Relaxed structures: R-3m CuFeO2(01-12) on I-4 ZnIn2Se4(100)

2 cells of CuFeO2(01-12) on 1 of ZnIn2Se4(100), with [2-1-10] along [010]; the film is strained by −3.8% and −5.0% in the plane and +6.2% along its normal. The learned potential PET-MAD placed the film on the substrate, for up to three pairs of terminations. DFT then relaxed up to 6 Å on each side of the interface, with the rest of the substrate held and the rest of the film rigid, and the same atoms of each slab alone.

The interface (36 Cu, 36 Fe, 16 In, 72 O, 32 Se and 8 Zn atoms), relaxed in r2SCAN+rVV10:
200
Lattice="5.7044 0 0 0 11.5475 0 0 0 60.48" pbc="T T F"
Se 1.536 7.035 6.826
Se 4.326 10.201 6.777
In 0.022 8.534 8.142
Zn 2.514 6.176 8.735
In 3.219 11.057 8.825
Se 1.354 4.264 9.701
Se 4.468 1.53 9.823
Se 4.177 7.357 9.974
Se 1.326 9.952 10.072
In 2.836 2.9 11.342
In 5.69 5.774 11.345
Zn 0.011 0.024 11.359
Se 4.202 10.03 12.572
Se 1.624 7.292 12.694
Se 1.229 1.518 12.846
Se 4.354 4.256 12.967
In 2.852 0 14.196
Zn 2.852 5.774 14.196
In 0 8.661 14.196
Se 1.35 4.256 15.424
Se 4.476 1.518 15.546
Se 4.081 7.292 15.698
Se 1.502 10.03 15.819
Zn 0 0 17.048
In 2.852 2.887 17.048
In 0 5.774 17.048
Se 4.202 10.03 18.277
Se 1.624 7.292 18.398
Se 1.229 1.518 18.55
Se 4.354 4.256 18.672
In 2.852 0 19.9
Zn 2.852 5.774 19.9
In 0 8.661 19.9
Se 1.35 4.256 21.129
Se 4.476 1.518 21.25
Se 4.081 7.292 21.402
Se 1.502 10.03 21.524
Zn 0 0 22.752
In 2.852 2.887 22.752
In 0 5.774 22.752
Se 4.202 10.03 23.981
Se 1.624 7.292 24.103
Se 1.246 1.497 24.269
Se 4.348 4.268 24.384
In 0.017 8.677 25.547
Zn 2.786 5.758 25.62
In 2.919 0.033 25.652
Se 1.604 4.071 27
Se 4.081 7.362 27.042
Se 4.3 1.656 27.175
Se 1.522 9.966 27.183
In 5.434 5.381 27.936
Zn 0.265 0.28 28.07
In 2.868 2.708 29.382
Se 3.858 5.109 29.874
Se 1.52 0.616 30.006
O 2.956 2.917 31.645
O 0.109 8.741 31.605
O 2.952 8.723 31.64
O 0.107 2.993 31.682
Cu 0.118 1.259 32.265
Fe 4.411 4.117 32.29
Cu 0.129 7.085 32.332
Cu 2.92 7.058 32.341
Fe 1.533 9.775 32.342
Fe 1.519 3.987 32.45
Fe 4.384 9.722 32.386
Cu 2.998 1.273 32.466
O 2.917 5.339 32.928
O 0.125 5.376 32.925
O 0.088 11.089 32.895
O 2.975 11.072 32.932
O 4.373 3.539 34.248
O 1.518 3.51 34.327
O 1.519 9.29 34.278
O 4.388 9.279 34.309
Cu 4.376 1.84 34.839
Cu 1.529 1.829 34.928
Fe 0.085 4.768 34.91
Fe 2.958 4.767 34.903
Cu 1.521 7.616 34.918
Fe 2.954 10.529 34.899
Fe 0.1 10.565 34.872
Cu 4.381 7.615 34.95
O 1.53 0.165 35.572
O 4.376 0.188 35.554
O 1.522 5.949 35.571
O 4.373 5.947 35.581
O 0.096 4.096 36.871
O 2.95 4.096 36.872
O 0.096 9.874 36.87
O 2.952 9.872 36.872
Cu 0.098 2.437 37.529
Cu 2.95 2.437 37.529
Fe 1.524 5.324 37.531
Fe 4.376 5.324 37.531
Cu 0.098 8.211 37.529
Cu 2.95 8.211 37.529
Fe 1.524 11.098 37.531
Fe 4.376 11.098 37.531
O 0.098 0.678 38.077
O 2.95 0.678 38.077
O 0.098 6.452 38.077
O 2.95 6.452 38.077
O 1.524 4.92 39.628
O 4.376 4.92 39.628
O 1.524 10.693 39.628
O 4.376 10.693 39.628
Fe 0.097 0.273 40.175
Fe 2.95 0.273 40.175
Cu 1.524 3.16 40.173
Cu 4.376 3.16 40.173
Fe 0.097 6.046 40.175
Fe 2.95 6.046 40.175
Cu 1.524 8.934 40.173
Cu 4.376 8.934 40.173
O 1.524 1.401 40.721
O 4.376 1.401 40.721
O 1.524 7.174 40.721
O 4.376 7.174 40.721
O 0.098 5.642 42.272
O 2.95 5.642 42.272
O 0.098 11.416 42.272
O 2.95 11.416 42.272
Fe 1.524 0.995 42.819
Fe 4.376 0.995 42.819
Cu 0.098 3.882 42.818
Cu 2.95 3.882 42.818
Fe 1.524 6.769 42.819
Fe 4.376 6.769 42.819
Cu 0.098 9.656 42.818
Cu 2.95 9.656 42.818
O 0.098 2.123 43.365
O 2.95 2.123 43.365
O 0.098 7.897 43.365
O 2.95 7.897 43.365
O 1.524 0.591 44.916
O 4.376 0.591 44.916
O 1.524 6.365 44.916
O 4.376 6.365 44.916
Fe 0.097 1.718 45.463
Fe 2.95 1.718 45.463
Cu 1.524 4.605 45.462
Cu 4.376 4.605 45.462
Fe 0.097 7.491 45.463
Fe 2.95 7.491 45.463
Cu 1.524 10.379 45.462
Cu 4.376 10.379 45.462
O 1.524 2.845 46.009
O 4.376 2.845 46.009
O 1.524 8.619 46.009
O 4.376 8.619 46.009
O 0.098 1.313 47.56
O 2.95 1.313 47.56
O 0.098 7.087 47.56
O 2.95 7.087 47.56
Fe 1.524 2.44 48.107
Fe 4.376 2.44 48.107
Cu 0.098 5.327 48.106
Cu 2.95 5.327 48.106
Fe 1.524 8.214 48.107
Fe 4.376 8.214 48.107
Cu 0.098 11.101 48.106
Cu 2.95 11.101 48.106
O 0.098 3.568 48.653
O 2.95 3.568 48.653
O 0.098 9.342 48.653
O 2.95 9.342 48.653
O 1.523 1.873 50.048
O 4.375 1.873 50.048
O 1.523 7.647 50.048
O 4.375 7.647 50.048
Cu 1.525 0.146 50.595
Cu 4.377 0.146 50.595
Cu 1.525 5.919 50.594
Cu 4.377 5.919 50.594
Fe 0.097 3.003 50.661
Fe 2.949 3.003 50.661
Fe 0.097 8.777 50.661
Fe 2.949 8.777 50.661
O 1.523 4.2 51.183
O 4.376 4.2 51.183
O 1.523 9.974 51.182
O 4.376 9.974 51.182
O 0.098 2.529 52.646
O 2.95 2.529 52.646
O 0.098 8.302 52.647
O 2.95 8.302 52.647
Fe 1.523 3.838 53.11
Fe 4.376 3.838 53.11
Fe 1.523 9.612 53.11
Fe 4.376 9.612 53.11
Cu 0.099 0.761 53.156
Cu 2.951 0.761 53.156
Cu 0.099 6.534 53.156
Cu 2.951 6.534 53.156
O 0.097 4.813 53.809
O 2.95 4.813 53.809
O 0.097 10.587 53.808
O 2.95 10.587 53.808

The strained slab of R-3m CuFeO2(01-12) alone (36 Cu, 36 Fe and 72 O atoms), relaxed in r2SCAN+rVV10:
144
Lattice="5.7044 0 0 0 11.5475 0 0 0 35.84" pbc="T T F"
O 0.095 2.929 6.808
O 2.948 2.929 6.808
O 0.095 8.703 6.808
O 2.948 8.703 6.808
Cu 0.095 1.271 7.517
Cu 2.948 1.271 7.517
Fe 1.521 3.954 7.519
Fe 4.374 3.954 7.519
Cu 0.095 7.045 7.517
Cu 2.948 7.045 7.517
Fe 1.521 9.728 7.519
Fe 4.374 9.728 7.519
O 0.095 5.31 8.008
O 2.948 5.31 8.008
O 0.095 11.083 8.008
O 2.948 11.083 8.008
O 1.521 3.534 9.444
O 4.374 3.534 9.444
O 1.521 9.308 9.444
O 4.374 9.308 9.444
Fe 0.095 4.797 10.011
Fe 2.947 4.797 10.011
Fe 0.095 10.571 10.011
Fe 2.947 10.571 10.011
Cu 1.521 1.864 10.072
Cu 4.374 1.864 10.072
Cu 1.521 7.637 10.072
Cu 4.374 7.637 10.072
O 1.521 0.192 10.688
O 4.374 0.192 10.688
O 1.521 5.966 10.688
O 4.374 5.966 10.688
O 0.095 4.121 11.988
O 2.947 4.121 11.988
O 0.095 9.895 11.988
O 2.947 9.895 11.988
Cu 0.095 2.461 12.636
Cu 2.948 2.461 12.636
Fe 1.521 5.347 12.637
Fe 4.373 5.347 12.637
Cu 0.095 8.234 12.636
Cu 2.948 8.234 12.636
Fe 1.521 11.121 12.637
Fe 4.373 11.121 12.637
O 0.095 0.701 13.184
O 2.948 0.701 13.184
O 0.095 6.475 13.184
O 2.948 6.475 13.184
O 1.521 4.943 14.735
O 4.373 4.943 14.735
O 1.521 10.717 14.735
O 4.373 10.717 14.735
Fe 0.095 0.296 15.282
Fe 2.947 0.296 15.282
Cu 1.521 3.183 15.28
Cu 4.374 3.183 15.28
Fe 0.095 6.07 15.282
Fe 2.947 6.07 15.282
Cu 1.521 8.957 15.28
Cu 4.374 8.957 15.28
O 1.522 1.424 15.828
O 4.374 1.424 15.828
O 1.522 7.198 15.828
O 4.374 7.198 15.828
O 0.095 5.665 17.379
O 2.947 5.665 17.379
O 0.095 11.439 17.379
O 2.947 11.439 17.379
Fe 1.521 1.018 17.926
Fe 4.373 1.018 17.926
Cu 0.095 3.905 17.924
Cu 2.948 3.905 17.924
Fe 1.521 6.792 17.926
Fe 4.373 6.792 17.926
Cu 0.095 9.679 17.924
Cu 2.948 9.679 17.924
O 0.095 2.146 18.472
O 2.948 2.146 18.472
O 0.095 7.92 18.472
O 2.948 7.92 18.472
O 1.521 0.614 20.023
O 4.373 0.614 20.023
O 1.521 6.388 20.023
O 4.373 6.388 20.023
Fe 0.095 1.741 20.57
Fe 2.947 1.741 20.57
Cu 1.521 4.628 20.568
Cu 4.374 4.628 20.568
Fe 0.095 7.515 20.57
Fe 2.947 7.515 20.57
Cu 1.521 10.402 20.568
Cu 4.374 10.402 20.568
O 1.522 2.869 21.116
O 4.374 2.869 21.116
O 1.522 8.643 21.116
O 4.374 8.643 21.116
O 0.095 1.337 22.667
O 2.947 1.337 22.667
O 0.095 7.11 22.667
O 2.947 7.11 22.667
Fe 1.521 2.463 23.214
Fe 4.373 2.463 23.214
Cu 0.095 5.351 23.212
Cu 2.948 5.351 23.212
Fe 1.521 8.237 23.214
Fe 4.373 8.237 23.214
Cu 0.095 11.124 23.212
Cu 2.948 11.124 23.212
O 0.095 3.591 23.76
O 2.948 3.591 23.76
O 0.095 9.365 23.76
O 2.948 9.365 23.76
O 1.521 1.897 25.155
O 4.373 1.897 25.155
O 1.521 7.67 25.155
O 4.373 7.67 25.155
Cu 1.523 0.169 25.701
Cu 4.375 0.169 25.701
Cu 1.522 5.942 25.701
Cu 4.375 5.942 25.701
Fe 0.094 3.026 25.768
Fe 2.946 3.026 25.768
Fe 0.094 8.8 25.768
Fe 2.946 8.8 25.768
O 1.521 4.223 26.29
O 4.373 4.223 26.29
O 1.521 9.998 26.289
O 4.373 9.998 26.289
O 0.095 2.552 27.753
O 2.947 2.552 27.753
O 0.095 8.325 27.753
O 2.948 8.325 27.753
Fe 1.521 3.862 28.217
Fe 4.373 3.862 28.217
Fe 1.521 9.635 28.217
Fe 4.373 9.635 28.217
Cu 0.096 0.784 28.262
Cu 2.949 0.784 28.262
Cu 0.096 6.557 28.263
Cu 2.948 6.557 28.263
O 0.095 4.836 28.915
O 2.947 4.836 28.915
O 0.095 10.61 28.915
O 2.947 10.61 28.915
